Relaxed structures from a DFT study of these cases:
- bis(acetylacetonato)dioxomolybdenum adsorbed on amorphous TiO2 with 4.1 OH per nm²
- the reaction MoO2(acac)2 → MoO2(acac)* + acac* (MoO2(acac)2 = bis(acetylacetonato)dioxomolybdenum) on amorphous TiO2 with 4.1 OH per nm²
- the reaction O-H* + MoO2(acac)2 → O-MoO2(acac)* + Hacac (MoO2(acac)2 = bis(acetylacetonato)dioxomolybdenum) on amorphous TiO2 with 4.1 OH per nm²
- the reaction O-H* + MoO2(acac)2 → O-MoO(OH)(acac)2* (MoO2(acac)2 = bis(acetylacetonato)dioxomolybdenum) on amorphous TiO2 with 4.1 OH per nm²

They can include metastable forms and reference structures, such as a clean host or a free molecule. Learned potentials proposed many of the starting structures, and made any amorphous part.

A slab (C10H20MoO81Ti36), relaxed in r2SCAN+rVV10 with the first 47 atoms held:
148
Lattice="13 0 0 -6.5 11.2583 0 0 0 35" pbc="T T F"
O 7.145 3.862 6
O -3.152 5.491 6.403
O 4.19 3.112 6.476
O 3.922 0.177 6.751
Ti 8.773 4.061 6.781
O -2.293 8.465 6.923
O 9.6 2.466 7.042
Ti 5.65 3.967 7.07
Ti -2.344 6.75 7.476
Ti 3.905 1.723 7.724
O 5.365 5.664 7.66
Ti -2.189 10.043 7.885
O -0.652 6.258 7.987
Ti 9.406 1.253 8.396
O 8.118 4.448 8.43
O 4.618 8.38 8.356
O 4.009 11.092 8.418
O 5.609 2.754 8.466
O 7.615 0.843 8.588
O 2.293 1.978 8.579
O -0.467 9.516 8.633
O -3.709 9.711 8.83
Ti 5.281 6.845 9.042
O 4.681 0.531 9.054
O -3.212 6.684 9.059
O 7.301 7.459 9.077
O 1.489 4.777 9.332
O 6.505 10.214 9.358
Ti 4.756 9.804 9.48
Ti 6.247 1.338 9.596
Ti 8.244 5.801 9.605
Ti 0.102 5.889 9.558
Ti -5.104 9.102 9.731
O 9.808 2.031 9.946
O 3.756 6.204 9.909
Ti 1.299 1.832 10.098
Ti 0.307 9.35 10.187
O 2.165 9.78 10.227
O -0.526 1.768 10.281
O 6.402 5.481 10.282
O 0.693 7.411 10.531
Ti 2.87 4.807 10.566
O -1.097 5.112 10.661
O 4.293 3.589 10.766
O 5.373 8.192 10.752
O -0.17 11.157 10.923
O 1.778 0.325 10.963
O 6.772 2.565 11.078
O 8.891 5.018 11.147
Ti 10.988 1.422 11.194
O -1.401 8.987 11.24
O 1.808 3.081 11.344
O 4.39 10.721 11.279
Ti 5.807 4.262 11.448
O -4.39 8.787 11.432
Ti -2.463 4.949 11.825
Ti 2.662 10.123 11.95
O 8.767 0.723 12.145
O 10.709 3.055 12.137
O 1.969 5.521 12.099
Ti 1.498 7.292 12.302
Ti -2.818 8.584 12.324
O 4.694 5.595 12.385
Ti 5.062 7.509 12.36
O 3.121 8.137 12.374
O 0.926 9.344 12.401
O -2.486 6.761 12.503
Ti -0.743 10.399 12.637
Ti 2.146 0.073 12.726
Ti 7.448 1.826 12.678
O -2.692 10.625 12.739
O 6.786 7.009 13.008
O 11.92 1.193 13.089
Ti 1.869 3.384 13.213
O 6.357 3.897 13.311
O 6.277 0.713 13.489
O 5.421 8.989 13.482
O 2.13 1.634 13.589
O -5.607 10.344 13.619
O -2.266 4.74 13.784
O 0.462 6.872 13.827
Ti -1.452 3.019 13.868
O -1.189 9.058 13.88
Ti 5.401 10.815 13.916
O 0.256 3.702 13.951
H 0.316 5.929 14.007
Ti 7.301 8.384 14.026
O 3.471 10.555 14.024
O 8.379 2.577 14.139
O -3.818 8.194 14.053
O 3.253 4.009 14.21
Ti 4.781 4.939 14.215
Ti -2.997 6.436 14.395
O 4.384 6.651 14.736
O 8.46 5.635 15.028
H 7.062 0.386 15.092
Ti 7.48 4.14 15.056
O 1.318 9.019 15.201
Ti -0.401 8.244 15.329
O 10.822 2.421 15.384
O -1.763 6.874 15.538
Ti 2.655 10.079 15.609
O 7.831 0.382 15.691
O 5.867 4.566 15.686
O 6.71 8.2 15.742
O 5.776 11.103 15.681
Ti 9.087 1.883 15.79
H 6.269 10.377 16.097
Ti 5.012 7.597 16.182
O 3.872 8.96 16.42
O 8.245 3.223 16.56
O 0.643 6.908 16.71
O -1.031 9.285 16.681
H 10.833 0.315 16.772
O 9.86 0.37 16.83
H -3.527 8.06 17.441
H -0.614 2.495 17.532
H -1.332 8.814 17.475
H 8.576 6.536 17.656
O 5.053 6.677 17.718
H 9.779 4.542 18.026
C -3.664 7.188 18.083
C -2.302 5.08 18.217
H 4.248 6.403 18.188
H 0.213 11.069 18.15
C -2.356 6.493 18.271
H 10.848 2.456 18.413
C -1.143 2.863 18.414
C -1.153 4.352 18.398
Mo 0.824 6.659 18.414
O -1.344 7.212 18.525
O 0.033 4.879 18.574
O 2.432 6.173 18.646
O 1.066 8.648 18.636
H 1.845 11.117 18.777
H -4.018 7.548 19.054
C 0.806 10.929 19.06
H -0.599 2.515 19.294
C 0.653 9.517 19.492
H 6.991 0.374 19.827
O 0.44 6.852 20.474
C 0.115 9.169 20.725
C 0.076 7.847 21.179
H -0.207 9.959 21.387
H -1.288 6.911 22.495
C -0.387 7.525 22.563
H 0.371 6.923 23.066
H -0.6 8.417 23.145

A slab (C10H20MoO81Ti36), relaxed in r2SCAN+rVV10 with the first 47 atoms held:
148
Lattice="13 0 0 -6.5 11.2583 0 0 0 35" pbc="T T F"
O 7.145 3.862 6
O -3.152 5.491 6.403
O 4.19 3.112 6.476
O 3.922 0.177 6.751
Ti 8.773 4.061 6.781
O -2.293 8.465 6.923
O 9.6 2.466 7.042
Ti 5.65 3.967 7.07
Ti -2.344 6.75 7.476
Ti 3.905 1.723 7.724
O 5.365 5.664 7.66
Ti -2.189 10.043 7.885
O -0.652 6.258 7.987
Ti 9.406 1.253 8.396
O 8.118 4.448 8.43
O 4.618 8.38 8.356
O 4.009 11.092 8.418
O 5.609 2.754 8.466
O 7.615 0.843 8.588
O 2.293 1.978 8.579
O -0.467 9.516 8.633
O -3.709 9.711 8.83
Ti 5.281 6.845 9.042
O 4.681 0.531 9.054
O -3.212 6.684 9.059
O 7.301 7.459 9.077
O 1.489 4.777 9.332
O 6.505 10.214 9.358
Ti 4.756 9.804 9.48
Ti 6.247 1.338 9.596
Ti 8.244 5.801 9.605
Ti 0.102 5.889 9.558
Ti -5.104 9.102 9.731
O 9.808 2.031 9.946
O 3.756 6.204 9.909
Ti 1.299 1.832 10.098
Ti 0.307 9.35 10.187
O 2.165 9.78 10.227
O -0.526 1.768 10.281
O 6.402 5.481 10.282
O 0.693 7.411 10.531
Ti 2.87 4.807 10.566
O -1.097 5.112 10.661
O 4.293 3.589 10.766
O 5.373 8.192 10.752
O -0.17 11.157 10.923
O 1.778 0.325 10.963
O 6.78 2.569 11.072
Ti 10.989 1.426 11.201
O 8.896 5.045 11.157
O 1.804 3.09 11.328
O -1.381 8.984 11.281
O 4.401 10.711 11.306
Ti 5.814 4.252 11.44
O -4.374 8.734 11.415
Ti -2.457 4.951 11.833
Ti 2.645 10.133 11.961
O 10.686 3.062 12.14
O 1.962 5.509 12.104
O 8.766 0.724 12.152
Ti 1.501 7.292 12.3
Ti -2.833 8.574 12.329
O 4.696 5.572 12.384
Ti 5.064 7.483 12.352
O 3.114 8.115 12.352
O 0.926 9.354 12.432
O -2.433 6.764 12.533
Ti -0.76 10.435 12.63
Ti 2.127 0.07 12.726
Ti 7.45 1.846 12.69
O -2.711 10.604 12.733
O 6.811 6.979 12.951
O 11.894 1.206 13.068
Ti 1.858 3.405 13.195
O 6.372 3.883 13.316
O 6.248 0.754 13.452
O 2.102 1.65 13.54
O -5.695 10.295 13.45
O 5.381 8.878 13.558
O -2.232 4.744 13.785
Ti 5.37 10.77 13.833
Ti -1.456 2.994 13.876
H 0.201 5.951 13.938
O 0.486 6.876 13.855
O 0.254 3.698 13.951
Ti 7.304 8.345 13.987
O -1.168 9.163 13.98
O 3.45 10.483 14.011
O -3.788 8.178 14.06
O 8.386 2.569 14.158
O 3.28 3.98 14.188
Ti 4.803 4.907 14.201
Ti -2.931 6.428 14.425
O 4.355 6.605 14.737
O 8.531 5.593 15.043
Ti 7.512 4.124 15.079
H 6.981 0.326 15.271
Ti -0.377 8.279 15.315
O 10.791 2.441 15.392
O 1.427 8.807 15.356
O -1.64 6.845 15.541
O 5.779 11.1 15.543
Ti 2.692 10.015 15.635
O 7.857 0.304 15.686
O 5.884 4.58 15.708
O 6.785 8.016 15.679
H -6.248 11.202 15.75
O 1.842 0.09 15.833
Ti 9.08 1.845 15.811
H 2.189 5.092 16.005
O 4.493 0.663 16.057
Ti 5.047 7.585 16.118
O 3.969 8.979 16.456
O 8.203 3.175 16.571
H 10.887 0.296 16.694
O 9.914 0.332 16.78
O 2.494 2.586 16.781
O -0.772 9.121 16.849
Mo 3.038 0.674 16.922
H 0.861 4.617 17.048
C 1.929 4.854 17.038
H -4.085 7.453 17.074
H -1.624 9.456 17.179
H 5.425 5.664 17.407
C 2.691 3.654 17.487
O 5.077 6.549 17.611
H 2.13 5.715 17.672
O -3.216 10.108 17.753
H -2.686 7.693 18.129
C -3.764 7.827 18.053
C -4.144 9.265 18.13
O 1.407 0.712 18.422
C -5.401 9.64 18.547
O 4.036 1.405 18.647
C 3.531 3.704 18.584
C -5.811 10.98 18.727
H 8.716 7.237 18.806
H 6.911 8.852 18.824
H 5.091 10.601 18.886
C 4.196 2.578 19.098
H 3.678 4.66 19.065
H 12.076 1.031 19.216
C 5.848 11.244 19.339
H 6.17 2.581 19.832
C 5.161 2.724 20.229
H 5.877 11.006 20.406
H 5.103 3.703 20.698
H 4.99 1.937 20.964

A slab (C10H20MoO81Ti36), relaxed in r2SCAN+rVV10 with the first 47 atoms held:
148
Lattice="13 0 0 -6.5 11.2583 0 0 0 35" pbc="T T F"
O 7.145 3.862 6
O -3.152 5.491 6.403
O 4.19 3.112 6.476
O 3.922 0.177 6.751
Ti 8.773 4.061 6.781
O -2.293 8.465 6.923
O 9.6 2.466 7.042
Ti 5.65 3.967 7.07
Ti -2.344 6.75 7.476
Ti 3.905 1.723 7.724
O 5.365 5.664 7.66
Ti -2.189 10.043 7.885
O -0.652 6.258 7.987
Ti 9.406 1.253 8.396
O 8.118 4.448 8.43
O 4.618 8.38 8.356
O 4.009 11.092 8.418
O 5.609 2.754 8.466
O 7.615 0.843 8.588
O 2.293 1.978 8.579
O -0.467 9.516 8.633
O -3.709 9.711 8.83
Ti 5.281 6.845 9.042
O 4.681 0.531 9.054
O -3.212 6.684 9.059
O 7.301 7.459 9.077
O 1.489 4.777 9.332
O 6.505 10.214 9.358
Ti 4.756 9.804 9.48
Ti 6.247 1.338 9.596
Ti 8.244 5.801 9.605
Ti 0.102 5.889 9.558
Ti -5.104 9.102 9.731
O 9.808 2.031 9.946
O 3.756 6.204 9.909
Ti 1.299 1.832 10.098
Ti 0.307 9.35 10.187
O 2.165 9.78 10.227
O -0.526 1.768 10.281
O 6.402 5.481 10.282
O 0.693 7.411 10.531
Ti 2.87 4.807 10.566
O -1.097 5.112 10.661
O 4.293 3.589 10.766
O 5.373 8.192 10.752
O -0.17 11.157 10.923
O 1.778 0.325 10.963
O 6.78 2.568 11.072
Ti 10.989 1.425 11.201
O 8.895 5.044 11.157
O 1.804 3.089 11.328
O -1.38 8.984 11.28
O 4.401 10.711 11.306
Ti 5.814 4.253 11.441
O -4.373 8.734 11.413
Ti -2.457 4.951 11.833
Ti 2.646 10.131 11.96
O 10.685 3.061 12.141
O 1.962 5.509 12.105
O 8.765 0.723 12.151
Ti 1.5 7.292 12.3
Ti -2.834 8.574 12.328
O 4.695 5.573 12.384
Ti 5.063 7.484 12.353
O 3.114 8.115 12.352
O 0.927 9.354 12.433
O -2.436 6.764 12.53
Ti -0.761 10.436 12.629
Ti 2.126 0.068 12.727
Ti 7.449 1.844 12.689
O -2.711 10.605 12.732
O 6.811 6.98 12.954
O 11.895 1.205 13.069
Ti 1.858 3.402 13.195
O 6.369 3.883 13.317
O -5.695 10.29 13.448
O 6.247 0.754 13.454
O 2.097 1.647 13.542
O 5.38 8.877 13.562
O -2.227 4.747 13.784
Ti 5.374 10.769 13.834
Ti -1.455 2.994 13.874
H 0.194 5.953 13.935
O 0.482 6.878 13.854
O 0.254 3.698 13.95
Ti 7.302 8.341 13.995
O -1.168 9.165 13.979
O 3.453 10.484 14.012
O -3.787 8.178 14.057
O 8.385 2.57 14.155
O 3.279 3.975 14.189
Ti 4.8 4.906 14.2
Ti -2.936 6.428 14.421
O 4.346 6.604 14.736
O 8.529 5.591 15.033
Ti 7.508 4.124 15.076
H 6.984 0.329 15.263
Ti -0.378 8.284 15.316
O 10.791 2.443 15.391
O 1.427 8.808 15.355
O -1.645 6.851 15.541
O 5.793 11.102 15.544
Ti 2.693 10.016 15.633
O 7.857 0.305 15.685
O 5.882 4.586 15.707
O 6.779 8.008 15.684
H -6.234 11.189 15.748
O 1.877 0.061 15.826
Ti 9.079 1.847 15.807
H 2.153 5.122 15.964
O 4.498 0.735 16.112
Ti 5.042 7.581 16.119
O 3.971 8.982 16.457
O 8.202 3.176 16.568
H 10.889 0.304 16.687
O 9.917 0.335 16.773
O 2.418 2.589 16.773
O -0.778 9.134 16.842
Mo 3.024 0.696 16.94
H 0.768 4.592 16.903
C 1.826 4.859 16.973
H -3.103 7.626 17.249
H -1.604 9.497 17.203
H 5.411 5.664 17.416
C 2.595 3.675 17.456
H 1.96 5.715 17.63
O 5.065 6.55 17.615
O -3.179 10.163 17.812
C -3.589 7.875 18.195
C -4.083 9.278 18.163
O 1.335 0.68 18.389
H 8.603 7.174 18.389
C -5.373 9.595 18.513
C 3.422 3.761 18.562
O 3.944 1.469 18.691
H 5.061 10.509 18.712
C -5.845 10.92 18.678
H 6.963 8.78 18.768
H 3.552 4.73 19.021
H -2.821 7.777 18.968
C 4.085 2.654 19.115
H 12.004 0.91 19.208
C 5.788 11.12 19.255
H 6.039 2.664 19.904
C 5.022 2.836 20.266
H 5.77 10.783 20.295
H 4.962 3.834 20.693
H 4.82 2.082 21.027

A slab (C10H20MoO81Ti36), relaxed in r2SCAN+rVV10 with the first 47 atoms held:
148
Lattice="13 0 0 -6.5 11.2583 0 0 0 35" pbc="T T F"
O 7.145 3.862 6
O -3.152 5.491 6.403
O 4.19 3.112 6.476
O 3.922 0.177 6.751
Ti 8.773 4.061 6.781
O -2.293 8.465 6.923
O 9.6 2.466 7.042
Ti 5.65 3.967 7.07
Ti -2.344 6.75 7.476
Ti 3.905 1.723 7.724
O 5.365 5.664 7.66
Ti -2.189 10.043 7.885
O -0.652 6.258 7.987
Ti 9.406 1.253 8.396
O 8.118 4.448 8.43
O 4.618 8.38 8.356
O 4.009 11.092 8.418
O 5.609 2.754 8.466
O 7.615 0.843 8.588
O 2.293 1.978 8.579
O -0.467 9.516 8.633
O -3.709 9.711 8.83
Ti 5.281 6.845 9.042
O 4.681 0.531 9.054
O -3.212 6.684 9.059
O 7.301 7.459 9.077
O 1.489 4.777 9.332
O 6.505 10.214 9.358
Ti 4.756 9.804 9.48
Ti 6.247 1.338 9.596
Ti 8.244 5.801 9.605
Ti 0.102 5.889 9.558
Ti -5.104 9.102 9.731
O 9.808 2.031 9.946
O 3.756 6.204 9.909
Ti 1.299 1.832 10.098
Ti 0.307 9.35 10.187
O 2.165 9.78 10.227
O -0.526 1.768 10.281
O 6.402 5.481 10.282
O 0.693 7.411 10.531
Ti 2.87 4.807 10.566
O -1.097 5.112 10.661
O 4.293 3.589 10.766
O 5.373 8.192 10.752
O -0.17 11.157 10.923
O 1.778 0.325 10.963
O 6.781 2.583 11.061
Ti 10.992 1.427 11.197
O 8.894 5.058 11.163
O 1.803 3.098 11.322
O -1.347 8.956 11.318
O 4.409 10.713 11.31
Ti 5.807 4.26 11.443
O -4.404 8.668 11.399
Ti -2.458 4.952 11.832
Ti 2.645 10.132 11.966
O 8.759 0.724 12.135
O 10.676 3.07 12.135
O 1.952 5.5 12.113
Ti 1.498 7.298 12.299
Ti 5.064 7.478 12.349
O 3.116 8.101 12.343
Ti -2.867 8.554 12.288
O 4.675 5.569 12.388
O 0.933 9.347 12.433
O -2.404 6.763 12.535
Ti -0.765 10.42 12.636
Ti 7.451 1.85 12.662
O -2.7 10.557 12.67
Ti 2.153 0.091 12.757
O 6.812 6.972 12.955
O 11.879 1.229 13.052
Ti 1.84 3.459 13.187
O 6.353 3.895 13.317
O 6.234 0.776 13.438
O -5.693 10.307 13.407
O 2.091 1.694 13.517
O 5.395 8.879 13.538
O -2.255 4.743 13.79
Ti 5.365 10.775 13.781
Ti -1.475 2.997 13.873
O 0.229 3.709 13.94
H 0.162 5.982 13.93
O 0.471 6.9 13.853
O 3.436 10.453 13.945
O -3.764 8.192 14.017
Ti 7.316 8.363 13.955
O 8.387 2.587 14.122
O -1.062 9.322 14.143
O 3.239 4.016 14.238
Ti 4.779 4.923 14.211
Ti -2.931 6.439 14.417
O 4.392 6.631 14.741
H 7.109 0.322 14.918
Ti 7.503 4.134 15.044
O 8.519 5.605 15.032
O 1.503 8.775 15.332
O -3.762 10.989 15.317
O 10.768 2.428 15.394
Ti -0.328 8.275 15.367
O 7.861 0.289 15.541
O -1.635 6.859 15.519
O 5.663 11.131 15.465
Ti 2.726 10.004 15.596
O 5.878 4.575 15.705
O 6.824 8.09 15.662
Ti 9.063 1.842 15.78
Ti 5.095 7.625 16.114
H 6.345 10.995 16.184
O 8.167 3.161 16.542
O 4.013 9.006 16.461
H 2.599 4.424 16.624
O 9.769 0.328 16.85
H 10.731 0.303 16.953
O -0.627 8.986 16.99
Mo -3.952 11.129 17.002
O 2.584 1.849 17.142
H -1.057 9.839 17.183
H 5.578 5.694 17.276
O -5.637 11.004 17.313
O 4.651 0.177 17.384
H 8.47 6.835 17.356
O -3.539 9.246 17.397
C 3.403 2.739 17.601
C 2.845 4.116 17.645
O 5.21 6.548 17.57
H -2.806 6.78 17.688
H 7.123 0.142 17.93
C 5.251 1.162 17.934
C 4.684 2.439 18.031
H 3.535 4.834 18.079
C -3.775 7.039 18.122
H 1.908 4.102 18.205
H 5.291 3.239 18.43
C -3.793 8.492 18.426
C 6.593 0.887 18.52
H 7.189 1.792 18.612
H 9.028 6.435 19.004
O 2.745 0.012 19.198
H 6.436 0.467 19.52
C -4.034 8.982 19.693
C -3.957 10.349 20.034
H -4.217 8.267 20.481
C -4.119 10.768 21.464
H -5.094 11.25 21.572
H 3.136 0.255 21.712
H -4.063 9.93 22.154

A slab (C10H20MoO81Ti36), relaxed in r2SCAN+rVV10 with the first 47 atoms held:
148
Lattice="13 0 0 -6.5 11.2583 0 0 0 35" pbc="T T F"
O 7.145 3.862 6
O -3.152 5.491 6.403
O 4.19 3.112 6.476
O 3.922 0.177 6.751
Ti 8.773 4.061 6.781
O -2.293 8.465 6.923
O 9.6 2.466 7.042
Ti 5.65 3.967 7.07
Ti -2.344 6.75 7.476
Ti 3.905 1.723 7.724
O 5.365 5.664 7.66
Ti -2.189 10.043 7.885
O -0.652 6.258 7.987
Ti 9.406 1.253 8.396
O 8.118 4.448 8.43
O 4.618 8.38 8.356
O 4.009 11.092 8.418
O 5.609 2.754 8.466
O 7.615 0.843 8.588
O 2.293 1.978 8.579
O -0.467 9.516 8.633
O -3.709 9.711 8.83
Ti 5.281 6.845 9.042
O 4.681 0.531 9.054
O -3.212 6.684 9.059
O 7.301 7.459 9.077
O 1.489 4.777 9.332
O 6.505 10.214 9.358
Ti 4.756 9.804 9.48
Ti 6.247 1.338 9.596
Ti 8.244 5.801 9.605
Ti 0.102 5.889 9.558
Ti -5.104 9.102 9.731
O 9.808 2.031 9.946
O 3.756 6.204 9.909
Ti 1.299 1.832 10.098
Ti 0.307 9.35 10.187
O 2.165 9.78 10.227
O -0.526 1.768 10.281
O 6.402 5.481 10.282
O 0.693 7.411 10.531
Ti 2.87 4.807 10.566
O -1.097 5.112 10.661
O 4.293 3.589 10.766
O 5.373 8.192 10.752
O -0.17 11.157 10.923
O 1.778 0.325 10.963
O 6.77 2.566 11.089
O 8.89 5.019 11.148
Ti 10.988 1.423 11.194
O -1.4 8.986 11.244
O 1.807 3.082 11.342
O 4.389 10.723 11.277
Ti 5.806 4.262 11.449
O -4.395 8.78 11.434
Ti -2.464 4.951 11.825
Ti 2.666 10.112 11.951
O 10.704 3.056 12.137
O 1.967 5.515 12.1
O 8.773 0.713 12.154
Ti 1.494 7.291 12.303
Ti -2.822 8.583 12.324
O 4.686 5.59 12.381
Ti 5.063 7.508 12.357
O 3.121 8.131 12.374
O 0.931 9.339 12.401
O -2.487 6.761 12.504
Ti -0.744 10.386 12.647
Ti 2.154 0.089 12.728
Ti 7.45 1.808 12.679
O -2.695 10.62 12.741
O 6.784 7.007 13.001
O 11.916 1.198 13.088
Ti 1.866 3.4 13.21
O 6.334 3.907 13.332
O 5.432 9.006 13.445
O 6.278 0.704 13.494
O 2.146 1.653 13.588
O -5.601 10.364 13.617
O -2.271 4.741 13.785
O 0.457 6.869 13.822
Ti -1.458 3.021 13.868
O 0.251 3.704 13.944
O -1.177 9.058 13.887
Ti 5.401 10.821 13.914
H 0.316 5.926 14.008
O -3.817 8.195 14.049
Ti 7.304 8.399 13.998
O 3.478 10.538 14.037
O 8.363 2.577 14.142
O 3.246 4.034 14.218
Ti 4.779 4.943 14.208
Ti -3.006 6.434 14.396
O 4.408 6.68 14.711
O 8.45 5.621 15.036
H 7.066 0.364 15.093
Ti 7.468 4.135 15.064
O 1.341 8.996 15.216
O 10.805 2.42 15.379
Ti -0.39 8.239 15.352
O -1.785 6.889 15.536
Ti 2.67 10.065 15.628
O 7.837 0.365 15.688
O 5.85 4.581 15.714
O 6.708 8.235 15.704
O 5.775 11.106 15.678
Ti 9.076 1.876 15.793
H 6.278 10.385 16.089
Ti 5.018 7.605 16.161
O 3.889 8.964 16.473
O 8.217 3.21 16.563
O 0.572 6.888 16.702
O -1.012 9.312 16.675
H 10.834 0.324 16.779
O 9.861 0.372 16.832
H -3.596 8.125 17.216
H 5.388 5.651 17.463
H -1.321 8.858 17.479
O 5.179 6.582 17.634
H -1.055 2.528 17.684
H 8.371 6.858 17.909
C -3.751 7.477 18.084
H 9.468 4.791 18.162
H 0.36 11.033 18.199
C -2.571 5.265 18.305
C -2.51 6.676 18.308
Mo 0.702 6.6 18.416
H 10.376 2.646 18.514
C -1.586 2.97 18.53
C -1.471 4.454 18.46
O -1.437 7.316 18.52
O -0.244 4.881 18.562
O 2.232 5.949 18.643
O 1.081 8.564 18.669
H 1.985 10.99 18.845
H -3.923 8.128 18.944
C 0.935 10.852 19.113
H -1.101 2.617 19.442
C 0.704 9.445 19.53
H 7.148 0.305 19.884
O 0.316 6.788 20.477
C 0.131 9.117 20.753
C 0.01 7.795 21.191
H -0.15 9.917 21.42
H -1.411 6.921 22.492
C -0.479 7.486 22.569
H 0.243 6.841 23.071
H -0.648 8.384 23.159

A slab (C10H20MoO81Ti36), relaxed in r2SCAN+rVV10 with the first 47 atoms held:
148
Lattice="13 0 0 -6.5 11.2583 0 0 0 35" pbc="T T F"
O 7.145 3.862 6
O -3.152 5.491 6.403
O 4.19 3.112 6.476
O 3.922 0.177 6.751
Ti 8.773 4.061 6.781
O -2.293 8.465 6.923
O 9.6 2.466 7.042
Ti 5.65 3.967 7.07
Ti -2.344 6.75 7.476
Ti 3.905 1.723 7.724
O 5.365 5.664 7.66
Ti -2.189 10.043 7.885
O -0.652 6.258 7.987
Ti 9.406 1.253 8.396
O 8.118 4.448 8.43
O 4.618 8.38 8.356
O 4.009 11.092 8.418
O 5.609 2.754 8.466
O 7.615 0.843 8.588
O 2.293 1.978 8.579
O -0.467 9.516 8.633
O -3.709 9.711 8.83
Ti 5.281 6.845 9.042
O 4.681 0.531 9.054
O -3.212 6.684 9.059
O 7.301 7.459 9.077
O 1.489 4.777 9.332
O 6.505 10.214 9.358
Ti 4.756 9.804 9.48
Ti 6.247 1.338 9.596
Ti 8.244 5.801 9.605
Ti 0.102 5.889 9.558
Ti -5.104 9.102 9.731
O 9.808 2.031 9.946
O 3.756 6.204 9.909
Ti 1.299 1.832 10.098
Ti 0.307 9.35 10.187
O 2.165 9.78 10.227
O -0.526 1.768 10.281
O 6.402 5.481 10.282
O 0.693 7.411 10.531
Ti 2.87 4.807 10.566
O -1.097 5.112 10.661
O 4.293 3.589 10.766
O 5.373 8.192 10.752
O -0.17 11.157 10.923
O 1.778 0.325 10.963
O 6.781 2.582 11.061
Ti 10.992 1.427 11.198
O 8.894 5.058 11.163
O 1.804 3.096 11.323
O -1.351 8.959 11.315
O 4.408 10.712 11.31
Ti 5.807 4.26 11.444
O -4.401 8.67 11.4
Ti -2.458 4.952 11.833
Ti 2.644 10.132 11.966
O 8.757 0.725 12.135
O 10.677 3.071 12.134
O 1.952 5.499 12.112
Ti 1.497 7.295 12.299
Ti 5.063 7.478 12.348
O 3.115 8.099 12.343
Ti -2.865 8.555 12.293
O 4.676 5.568 12.391
O 0.932 9.347 12.433
O -2.404 6.763 12.537
Ti -0.766 10.42 12.635
Ti 7.45 1.85 12.663
O -2.702 10.56 12.678
Ti 2.149 0.089 12.755
O 6.81 6.971 12.955
O 11.877 1.228 13.052
Ti 1.84 3.45 13.189
O 6.354 3.89 13.317
O 6.233 0.774 13.44
O -5.696 10.303 13.403
O 2.086 1.687 13.526
O 5.392 8.877 13.539
O -2.254 4.741 13.791
Ti 5.363 10.773 13.781
Ti -1.475 2.996 13.873
O 0.23 3.708 13.94
H 0.169 5.977 13.934
O 0.472 6.897 13.853
O 3.433 10.45 13.945
O -3.766 8.19 14.02
Ti 7.315 8.36 13.955
O 8.389 2.585 14.122
O -1.069 9.305 14.129
O 3.24 4.01 14.236
Ti 4.779 4.92 14.213
Ti -2.93 6.438 14.419
O 4.388 6.625 14.75
H 7.111 0.322 14.916
Ti 7.505 4.132 15.044
O 8.52 5.603 15.031
O 1.499 8.774 15.336
O 10.77 2.426 15.395
Ti -0.332 8.275 15.367
O -3.795 10.975 15.351
O 7.862 0.289 15.539
O -1.635 6.856 15.523
O 5.665 11.129 15.461
Ti 2.724 10.002 15.596
O 5.882 4.574 15.705
O 6.821 8.085 15.662
Ti 9.065 1.841 15.781
Ti 5.094 7.621 16.119
H 6.329 10.98 16.196
O 8.169 3.16 16.542
O 4.013 9.005 16.46
H 2.528 4.382 16.616
O 9.764 0.324 16.854
H 10.723 0.298 16.975
O -0.639 9.001 16.98
Mo -3.991 11.106 17.035
O 2.535 1.828 17.183
H -1.087 9.842 17.185
H 5.588 5.699 17.299
H 8.424 6.81 17.338
O -5.678 10.972 17.341
O 4.609 0.162 17.415
O -3.572 9.217 17.412
C 3.36 2.724 17.616
C 2.808 4.105 17.636
O 5.214 6.554 17.583
H -2.858 6.747 17.693
H 7.102 0.169 17.902
C 5.213 1.153 17.951
C 4.645 2.43 18.04
H 3.514 4.833 18.027
C -3.832 7.006 18.116
H 1.89 4.111 18.229
H 5.256 3.236 18.42
C -3.851 8.456 18.429
C 6.563 0.885 18.522
H 7.144 1.797 18.636
H 8.957 6.396 18.991
O -3.792 11.226 19.227
H 6.423 0.427 19.506
C -4.12 8.938 19.695
C -4.021 10.299 20.052
H -4.326 8.217 20.472
C -4.16 10.706 21.487
H 1.498 0.138 21.578
H -3.266 11.256 21.787
H -4.311 9.858 22.15
